Relaxed structures from a DFT study of an ordered monolayer of the thiol C12H26S (R-SH → RS* + ½ H2, R = dodecyl) on bare Cu(111)

They can include metastable forms, forms that only their symmetry keeps from distorting, and reference structures, such as a clean host or a free molecule. Many lattices were held, and may come from another functional. Learned potentials proposed many of the starting structures, and made any amorphous part.

A slab (24 C, 28 Cu, 50 H and 2 S atoms), relaxed in rev-vdW-DF2 with the first 14 atoms held:
104
Lattice="-6.2938 6.5407 0 -3.7763 -2.1802 0 0 0 42" pbc="T T F"
Cu -3.776 -0.727 1
Cu -1.259 -0.727 1
Cu -5.035 1.453 1
Cu -2.518 1.453 1
Cu -8.811 3.634 1
Cu -6.294 3.634 1
Cu -3.776 3.634 1
Cu -2.518 -1.453 3.055
Cu -6.294 0.727 3.055
Cu -3.776 0.727 3.055
Cu -1.259 0.727 3.055
Cu -7.553 2.907 3.055
Cu -5.035 2.907 3.055
Cu -6.294 5.087 3.055
Cu -2.528 0.011 5.139
Cu -7.564 4.348 5.137
Cu -5.034 4.349 5.13
Cu -3.767 -2.165 5.167
Cu -5.037 -0.024 5.172
Cu -6.293 2.189 5.156
Cu -3.758 2.197 5.155
Cu -5.025 1.46 7.161
Cu -6.332 3.646 7.216
Cu -7.559 5.793 7.154
Cu -3.78 -0.761 7.309
Cu -2.512 1.474 7.298
Cu -8.834 3.608 7.25
Cu -3.722 3.637 7.279
S -4.99 4.228 9.083
S -2.912 0.234 9.177
H -5.064 1.305 9.665
H -7.997 4.252 9.84
C -4.294 0.802 10.278
C -8.342 3.343 10.354
H -4.74 -0.12 10.686
H -6.571 6.245 10.693
H -3.397 2.65 10.916
H -7.489 2.914 10.907
C -5.737 5.813 11.279
C -3.784 1.723 11.376
H -6.11 4.871 11.72
H -2.464 -0.995 11.948
H -2.933 1.245 11.897
H -5.737 2.507 11.858
C -4.878 2.059 12.393
C -9.097 4.594 12.397
H -5.253 1.124 12.849
H -1.015 0.929 12.9
H -8.217 4.177 12.926
H -4.082 3.965 13.045
C -3.909 -1.676 13.418
C -4.419 3.012 13.495
H -6.764 6.087 13.855
H -3.529 2.587 14.001
H -6.394 3.709 14.032
H -3.151 0.233 14.102
C -3.474 -0.731 14.538
C -5.5 3.294 14.537
H -2.579 -1.149 15.039
H -5.828 2.338 14.99
H -5.458 -0.065 15.086
H -8.527 3.036 15.193
C -4.558 -0.475 15.584
C -5.058 4.253 15.642
H -1.097 0.742 16.03
H -4.152 3.848 16.135
H -3.814 1.445 16.246
H -7.04 4.909 16.204
C -4.118 0.48 16.693
C -6.135 4.502 16.697
H -6.444 3.536 17.14
H -3.208 0.076 17.181
H -6.098 1.132 17.271
H -9.174 4.243 17.37
C -5.188 0.727 17.755
C -5.698 5.454 17.81
H -5.49 -0.239 18.203
H -8.566 2.87 18.3
H -1.388 -0.441 18.376
H -4.441 2.649 18.413
C -4.736 1.681 18.86
C -6.778 5.687 18.866
H -3.819 1.277 19.332
H -7.087 4.715 19.294
H -6.706 2.331 19.474
H -3.514 -1.126 19.57
C -5.79 1.919 19.94
C -3.83 -2.098 19.995
H -6.088 0.95 20.383
H -2.033 0.748 20.538
H -9.227 4.025 20.493
H -5.04 3.833 20.604
C -1.147 0.312 21.038
C -5.32 2.861 21.048
H -1.477 -0.663 21.437
H -4.393 2.457 21.497
H -7.297 3.49 21.729
H -4.171 0.025 21.831
C -6.361 3.078 22.145
C -4.493 -0.966 22.194
H -6.613 2.13 22.649
H -3.647 -1.407 22.747
H -1.54 1.37 22.91
H -5.999 3.782 22.912

A slab (24 C, 28 Cu, 50 H and 2 S atoms), relaxed in rev-vdW-DF2 with the first 14 atoms held:
104
Lattice="-6.2938 6.5407 0 -3.7763 -2.1802 0 0 0 42" pbc="T T F"
Cu -3.776 -0.727 1
Cu -1.259 -0.727 1
Cu -5.035 1.453 1
Cu -2.518 1.453 1
Cu -8.811 3.634 1
Cu -6.294 3.634 1
Cu -3.776 3.634 1
Cu -2.518 -1.453 3.055
Cu -6.294 0.727 3.055
Cu -3.776 0.727 3.055
Cu -1.259 0.727 3.055
Cu -7.553 2.907 3.055
Cu -5.035 2.907 3.055
Cu -6.294 5.087 3.055
Cu -3.765 2.165 5.136
Cu -7.553 4.349 5.128
Cu -5.037 4.367 5.147
Cu -6.299 6.529 5.14
Cu -5.054 0.009 5.174
Cu -2.513 0.004 5.154
Cu -6.259 2.191 5.177
Cu -3.755 3.645 7.144
Cu -3.8 -0.766 7.165
Cu -8.839 3.643 7.223
Cu -7.578 5.788 7.239
Cu -2.504 1.444 7.306
Cu -5.033 1.463 7.301
Cu -6.235 3.641 7.276
S -7.462 4.297 9.092
S -3.788 1.235 9.203
H -7.154 1.437 9.596
H -0.757 0.052 9.888
C -3.856 2.812 10.18
H -4.925 3.066 10.296
C -7.011 5.597 10.359
H -5.962 5.382 10.622
H -2.647 -0.67 11.272
H -5.867 0.247 11.35
C -3.162 2.645 11.525
C -7.94 5.5 11.559
H -8.063 4.441 11.85
H -6.641 2.582 11.871
H -3.583 1.768 12.055
C -7.081 1.714 12.4
H -0.946 0.798 12.485
H -4.381 4.129 12.53
C -1.114 -0.259 12.763
H -6.413 5.881 13.044
H -5.351 1.333 13.644
H -3.025 0.112 13.71
C -6.427 1.563 13.774
C -2.045 -0.334 13.972
H -6.139 3.678 14.153
H -8.547 5.145 14.206
H -3.089 2.866 14.291
C -6.575 2.797 14.666
H -7.652 3.025 14.797
H -5.082 -0.757 14.996
C -1.487 0.355 15.215
H -0.495 -0.074 15.455
H -4.848 2.398 15.909
C -5.923 2.632 16.04
H -3.404 0.616 16.186
C -2.396 0.23 16.436
H -5.624 4.739 16.436
H -6.367 1.752 16.547
H -2.541 -0.842 16.676
C -6.066 3.858 16.943
H -7.141 4.092 17.075
H -5.538 -0.141 17.433
C -1.865 0.961 17.666
H -0.842 0.606 17.892
H -4.332 3.483 18.189
C -5.413 3.692 18.317
H -3.779 1.106 18.667
H -8.962 3.629 18.699
H -5.837 2.801 18.821
C -2.745 0.795 18.904
H -2.809 -0.28 19.166
C -5.592 4.916 19.216
H -6.674 5.112 19.353
H -5.963 0.479 19.844
C -2.242 1.585 20.112
H -4.979 -0.898 20.341
H -7.617 2.431 20.454
C -4.926 4.787 20.587
H -8.538 4.731 20.937
H -4.144 1.733 21.128
H -5.318 3.889 21.104
C -3.107 1.424 21.361
C -8.913 3.837 21.472
H -3.166 0.352 21.633
H -6.222 6.181 21.612
H -6.299 1.11 22.275
C -2.594 2.223 22.558
H -7.141 3.596 22.724
H -5.338 -0.276 22.79
C -8.23 3.734 22.835
H -8.614 2.875 23.41
H -8.392 4.641 23.438
H -4.498 2.417 23.61
C -3.465 2.084 23.806
H -3.515 1.034 24.14
H -3.071 2.684 24.641

A slab (24 C, 28 Cu, 50 H and 2 S atoms), relaxed in rev-vdW-DF2 with the first 14 atoms held:
104
Lattice="-6.2938 6.5407 0 -3.7763 -2.1802 0 0 0 42" pbc="T T F"
Cu -3.776 -0.727 1
Cu -1.259 -0.727 1
Cu -5.035 1.453 1
Cu -2.518 1.453 1
Cu -8.811 3.634 1
Cu -6.294 3.634 1
Cu -3.776 3.634 1
Cu -2.518 -1.453 3.055
Cu -6.294 0.727 3.055
Cu -3.776 0.727 3.055
Cu -1.259 0.727 3.055
Cu -7.553 2.907 3.055
Cu -5.035 2.907 3.055
Cu -6.294 5.087 3.055
Cu -5.031 0.004 5.139
Cu -2.532 0.011 5.131
Cu -7.557 4.336 5.143
Cu -5.043 4.344 5.127
Cu -0.004 0.004 5.153
Cu -6.29 2.179 5.202
Cu -3.781 2.189 5.17
Cu -1.299 -0.75 7.171
Cu -2.492 1.46 7.18
Cu -8.84 3.604 7.216
Cu -3.784 -0.816 7.261
Cu -5.056 1.457 7.276
Cu -6.348 3.673 7.278
Cu -3.753 3.658 7.27
S -3.902 0.558 9.038
S -5.037 4.013 9.132
H -8.837 4.251 9.704
H -1.853 1.591 10.319
C -8.661 3.309 10.255
C -4.744 0.005 10.601
H -7.605 3.299 10.567
H -4.01 -0.651 11.094
H -6.017 1.673 11.108
H -6.85 5.647 11.142
H -4.3 1.97 11.386
C -5.831 5.342 11.445
C -5.09 1.2 11.482
H -5.898 4.276 11.731
H -2.658 -1.526 12.388
C -9.149 3.962 12.668
C -5.226 0.82 12.959
H -8.175 3.562 13.006
H -2.257 2.253 13.093
H -4.292 0.324 13.287
H -1.028 0.026 13.506
H -6.466 2.475 13.603
H -4.731 2.811 13.639
C -6.369 6.101 13.827
C -5.486 2.029 13.858
H -6.61 5.049 14.065
H -3.026 -0.891 14.838
C -3.34 -1.923 15.087
C -5.447 1.7 15.349
H -8.716 4.104 15.434
H -6.204 0.923 15.578
H -4.465 1.249 15.596
H -1.493 0.82 15.887
H -6.674 3.353 16.015
H -4.94 3.703 16.003
C -0.577 0.299 16.23
C -5.683 2.915 16.245
H -7.184 5.809 16.482
H -3.485 -0.169 17.228
C -3.818 -1.192 17.485
C -5.611 2.59 17.736
H -9.204 4.815 17.832
H -6.332 1.78 17.968
H -4.609 2.18 17.974
H -1.956 1.598 18.285
H -6.896 4.203 18.391
H -5.17 4.597 18.427
C -1.051 1.058 18.63
C -5.899 3.788 18.641
H -1.387 0.037 18.889
H -3.937 0.584 19.618
C -4.278 -0.435 19.88
C -5.856 3.44 20.128
H -3.374 -0.977 20.225
H -6.572 2.617 20.328
H -4.855 3.039 20.38
H -2.412 2.361 20.686
H -7.169 5.032 20.781
H -5.448 5.435 20.866
C -5.279 -0.351 21.031
C -6.175 4.618 21.047
H -1.835 0.811 21.305
H -4.399 1.372 21.986
C -4.722 0.355 22.267
C -6.165 4.246 22.53
H -3.807 -0.171 22.6
H -6.893 3.431 22.702
H -5.176 3.828 22.794
H -6.636 0.959 23.122
H -7.484 5.841 23.221
H -9.53 4.061 23.314
C -5.713 0.437 23.427
C -6.487 5.427 23.445
H -2.226 1.614 23.78
H -5.287 0.985 24.282
H -6.476 5.134 24.506

A slab (12 C, 16 Cu, 25 H and 1 S atoms), relaxed in rev-vdW-DF2 with the first 8 atoms held:
54
Lattice="-2.5175 4.3604 0 -3.7763 -2.1802 0 0 0 42" pbc="T T F"
Cu -3.776 -0.727 1
Cu -1.259 -0.727 1
Cu -5.035 1.453 1
Cu -2.518 1.453 1
Cu -2.517 -1.454 3.055
Cu -3.776 0.727 3.055
Cu -1.259 0.727 3.055
Cu -2.517 2.907 3.055
Cu -4.996 0.007 5.143
Cu -2.5 0.003 5.137
Cu -3.761 2.213 5.128
Cu -3.782 -2.157 5.17
Cu -2.49 1.498 7.141
Cu -5.003 1.465 7.154
Cu -3.758 -0.679 7.308
Cu -1.207 -0.696 7.312
S -2.489 -0.719 9.214
H -2.283 1.724 9.368
C -2.641 0.928 10.054
H -3.719 1.101 10.211
H -0.793 0.896 11.172
C -1.875 1.012 11.365
H -1.883 3.18 11.357
H -2.171 0.18 12.032
C -2.164 2.356 12.043
H -3.256 2.457 12.192
H -4.136 0.278 13.245
H -5.278 2.525 13.347
C -5.231 0.364 13.384
C -5.561 1.706 14.037
H -1.738 1.721 14.07
H -2.881 3.968 14.166
H -2.415 -0.275 15.333
H -3.78 1.842 15.265
C -4.877 1.923 15.387
C -2.703 -1.092 16.024
H -3.802 -1.012 16.141
H -5.164 1.106 16.078
H -2.081 1.295 17.324
H -3.453 3.414 17.267
C -2.034 -0.866 17.379
C -2.385 0.48 18.01
H -3.485 0.563 18.104
H -4.843 2.679 18.071
H -0.642 0.631 19.292
H -1.787 2.868 19.302
C -1.743 0.711 19.379
C -2.106 2.063 19.992
H -2.05 -0.099 20.07
H -3.206 2.148 20.062
H -4.162 0.042 21.326
C -1.486 2.29 21.369
H -5.521 1.102 21.773
H -1.837 1.533 22.089

A slab (12 C, 16 Cu, 25 H and 1 S atoms), relaxed in rev-vdW-DF2 with the first 8 atoms held:
54
Lattice="5.035 0 0 2.5175 4.3604 0 0 0 42" pbc="T T F"
Cu 2.518 1.453 1
Cu 5.035 1.453 1
Cu 3.776 3.634 1
Cu 6.294 3.634 1
Cu 1.259 0.727 3.055
Cu 3.776 0.727 3.055
Cu 2.518 2.907 3.055
Cu 5.035 2.907 3.055
Cu 0.001 0 5.125
Cu 6.273 2.171 5.121
Cu 5.017 4.351 5.119
Cu 3.78 2.184 5.181
Cu 2.489 1.443 7.138
Cu 6.263 3.615 7.131
Cu 4.999 1.446 7.302
Cu 3.779 3.61 7.31
S 0.469 0.268 9.202
H 2.578 1.5 9.436
C 1.721 1.294 10.106
H 6.272 2.262 10.32
H 5.226 4.032 11.133
C 2.22 0.632 11.381
H 4.052 1.772 11.408
H 1.369 0.395 12.046
C 3.211 1.556 12.095
H 2.72 2.531 12.286
H 4.262 0.033 13.223
C 3.752 0.999 13.41
H 5.557 2.192 13.409
H 2.911 0.77 14.092
C 4.718 1.965 14.095
H 4.203 2.932 14.263
H 0.752 0.488 15.264
C 5.274 1.456 15.424
H 2.042 2.651 15.391
H 4.437 1.24 16.116
C 6.239 2.44 16.084
H 5.725 3.41 16.233
H 2.277 0.985 17.274
C 1.76 1.953 17.421
H 3.562 3.148 17.386
H 5.957 1.742 18.112
C 2.719 2.946 18.074
H 7.237 3.917 18.205
H 3.792 1.516 19.299
C 3.266 2.483 19.424
H 5.058 3.688 19.385
H 2.424 2.281 20.114
C 4.211 3.494 20.069
H 1.167 0.1 20.175
H 5.284 2.09 21.351
C 4.738 3.045 21.43
H 5.425 3.788 21.865
H 3.911 2.894 22.144

A slab (12 C, 16 Cu, 25 H and 1 S atoms), relaxed in rev-vdW-DF2 with the first 8 atoms held:
54
Lattice="-2.5175 4.3604 0 -3.7763 -2.1802 0 0 0 42" pbc="T T F"
Cu -3.776 -0.727 1
Cu -1.259 -0.727 1
Cu -5.035 1.453 1
Cu -2.518 1.453 1
Cu -2.517 -1.454 3.055
Cu -3.776 0.727 3.055
Cu -1.259 0.727 3.055
Cu -2.517 2.907 3.055
Cu -5.025 0.008 5.139
Cu -2.494 0.024 5.145
Cu -6.265 2.179 5.124
Cu -3.764 2.161 5.169
Cu -3.717 -0.727 7.159
Cu -3.745 3.648 7.157
Cu -2.476 1.436 7.302
Cu -5.005 1.492 7.295
S -1.622 2.44 9.171
H -3.806 3.498 9.526
C -3.042 3.057 10.194
H -3.445 -1.58 10.725
H -3.487 2.157 10.652
C -2.597 4.07 11.235
H -2.059 0.531 11.495
H -5.56 1.463 11.852
C -1.247 0.129 12.131
H -1.667 -0.762 12.635
H -4.22 -0.119 12.67
C -0.86 1.171 13.179
H -2.846 1.988 13.435
H -3.82 -1.407 13.812
C -2.03 1.588 14.068
H -2.45 0.693 14.567
H -5.013 1.341 14.628
C -1.655 2.625 15.125
H -3.644 3.435 15.384
H -4.615 0.043 15.757
C -2.826 3.035 16.016
H -3.242 2.137 16.511
H -3.31 -1.566 16.58
C -2.454 4.071 17.075
H -1.933 0.495 17.356
H -5.404 1.495 17.698
C -1.105 0.1 17.978
H -1.506 -0.807 18.469
H -4.146 -0.128 18.555
C -0.74 1.132 19.045
H -2.748 1.858 19.368
H -3.67 -1.43 19.647
C -1.903 1.478 19.974
H -2.269 0.551 20.452
H -4.955 1.258 20.605
C -1.545 2.5 21.052
H -4.525 -0.063 21.712
H -2.415 2.744 21.683

A slab (12 C, 20 Cu, 25 H and 1 S atoms), relaxed in rev-vdW-DF2 with the first 10 atoms held:
58
Lattice="-5.035 4.3604 0 -3.7763 -2.1802 0 0 0 42" pbc="T T F"
Cu -3.776 -0.727 1
Cu -1.259 -0.727 1
Cu -7.552 1.453 1
Cu -5.035 1.453 1
Cu -2.518 1.453 1
Cu -2.518 -1.453 3.055
Cu -6.294 0.727 3.055
Cu -3.776 0.727 3.055
Cu -1.259 0.727 3.055
Cu -5.035 2.907 3.055
Cu -5.02 -0.024 5.123
Cu -3.768 2.161 5.116
Cu -2.524 -0.043 5.182
Cu -6.291 2.186 5.159
Cu -5.045 4.341 5.154
Cu -7.515 1.414 7.182
Cu -5.018 1.439 7.192
Cu -2.526 1.455 7.169
Cu -3.783 -0.718 7.3
Cu -6.285 3.583 7.33
S -0.523 0.322 9.202
H -2.83 1.124 9.416
H -5.189 0.943 9.964
C -1.971 1.045 10.11
C -5.457 0.21 10.752
H -3.752 3.009 10.831
H -2.241 0.284 10.862
H -4.582 0.13 11.423
C -6.676 0.715 11.528
H -6.13 2.805 11.503
C -6.434 2.042 12.246
H -3.469 -1.706 12.313
H -3.205 2.131 12.27
H -5.577 1.938 12.941
C -7.661 2.524 13.02
H -2.073 0.259 13.104
H -7.982 1.731 13.724
C -2.4 -0.54 13.797
H -4.475 0.071 13.856
H -1.559 -0.678 14.504
C -3.636 -0.071 14.565
H -3.075 2.017 14.666
H -3.964 -0.872 15.255
C -3.417 1.22 15.353
H -5.485 1.85 15.378
H -2.59 1.074 16.075
C -4.662 1.695 16.102
H -7.865 1.599 16.224
H -5.01 0.895 16.782
H -1.479 -0.773 16.904
C -4.444 2.979 16.902
H -3.626 2.82 17.633
C -5.697 3.454 17.637
H -3.905 -0.971 17.754
H -6.038 2.659 18.324
C -0.461 0.393 18.417
H -1.394 0.717 18.907
H -3.471 -1.907 19.201

A slab (12 C, 20 Cu, 25 H and 1 S atoms), relaxed in rev-vdW-DF2 with the first 10 atoms held:
58
Lattice="-5.035 4.3604 0 -3.7763 -2.1802 0 0 0 42" pbc="T T F"
Cu -3.776 -0.727 1
Cu -1.259 -0.727 1
Cu -7.552 1.453 1
Cu -5.035 1.453 1
Cu -2.518 1.453 1
Cu -2.518 -1.453 3.055
Cu -6.294 0.727 3.055
Cu -3.776 0.727 3.055
Cu -1.259 0.727 3.055
Cu -5.035 2.907 3.055
Cu -0.006 -0.004 5.148
Cu -6.277 2.146 5.146
Cu -3.777 2.157 5.124
Cu -5.044 -0.026 5.168
Cu -2.535 -0.013 5.16
Cu -7.552 1.439 7.188
Cu -2.514 1.473 7.239
Cu -6.304 3.58 7.187
Cu -3.807 -0.834 7.299
Cu -5.032 1.451 7.269
S -3.719 0.627 9.069
H -5.91 2.809 9.723
H -5.775 0.414 10.322
C -4.885 1.052 10.458
H -4.339 3.151 10.459
C -5.247 2.526 10.565
H -1.961 0.232 11.246
H -4.35 0.715 11.361
H -4.151 -1.617 11.949
C -5.933 2.827 11.899
H -6.839 2.199 12
C -1.28 -0.064 12.068
H -5.266 2.526 12.731
H -2.994 2.014 12.845
C -1.93 0.217 13.423
H -2.833 -0.415 13.535
H -5.178 0.131 13.543
C -2.306 1.68 13.646
H -1.244 -0.107 14.232
H -7.812 1.546 14.465
C -2.944 1.937 15.011
H -3.844 1.301 15.122
H -6.201 1.855 15.116
C -7.098 1.218 15.246
H -2.248 1.606 15.806
H -3.794 -1.116 16.114
C -7.701 1.469 16.628
H -2.168 -0.786 16.716
H -4.816 3.006 16.764
C -3.052 -1.434 16.873
H -6.98 1.149 17.405
H -4.751 0.604 17.767
C -3.619 -1.191 18.272
H -0.721 0.334 18.426
H -3.138 0.933 18.428
C -4.012 0.266 18.512
H -2.872 -1.506 19.025
H -4.451 0.413 19.512

A slab (12 C, 20 Cu, 25 H and 1 S atoms), relaxed in rev-vdW-DF2 with the first 10 atoms held:
58
Lattice="-5.035 4.3604 0 -3.7763 -2.1802 0 0 0 42" pbc="T T F"
Cu -3.776 -0.727 1
Cu -1.259 -0.727 1
Cu -7.552 1.453 1
Cu -5.035 1.453 1
Cu -2.518 1.453 1
Cu -2.518 -1.453 3.055
Cu -6.294 0.727 3.055
Cu -3.776 0.727 3.055
Cu -1.259 0.727 3.055
Cu -5.035 2.907 3.055
Cu -5.042 -0.013 5.124
Cu -2.518 -0.008 5.138
Cu -6.293 2.153 5.13
Cu -3.784 2.164 5.204
Cu -5.02 4.333 5.153
Cu -3.768 -0.742 7.195
Cu -2.485 1.364 7.248
Cu -6.291 3.619 7.19
Cu -5.029 1.431 7.254
Cu -7.596 1.495 7.3
S -6.336 0.745 9.044
H -5.629 3.676 9.802
H -4.553 1.535 10.472
C -5.65 1.638 10.522
H -2.125 -1.17 10.555
C -6.061 3.095 10.64
H -4.235 -0.788 11.433
H -6.022 1.057 11.382
C -5.584 3.659 11.983
H -2.011 0.888 12.115
H -4.485 3.542 12.059
C -0.914 0.762 12.221
H -6.008 3.046 12.802
H -4.131 1.183 13.178
C -4.248 -0.938 13.605
H -3.151 -1.069 13.703
H -5.703 0.652 13.793
C -4.61 0.512 13.918
H -0.922 0.584 14.374
H -4.035 3.066 14.934
C -4.209 0.943 15.328
H -3.12 0.791 15.465
H -5.643 2.558 15.468
C -4.56 2.397 15.644
H -4.701 0.279 16.065
H -7.722 2.741 16.709
C -4.218 2.805 17.077
H -0.56 0.113 17.161
H -3.144 2.613 17.267
C -8.305 2.088 17.388
H -4.772 2.156 17.783
H -2.641 0.242 18.484
C -8.014 2.476 18.838
H -4.311 -0.159 18.941
C -3.253 -0.41 19.129
H -6.958 2.24 19.07
H -4.846 4.023 19.511
H -3.03 -0.152 20.176
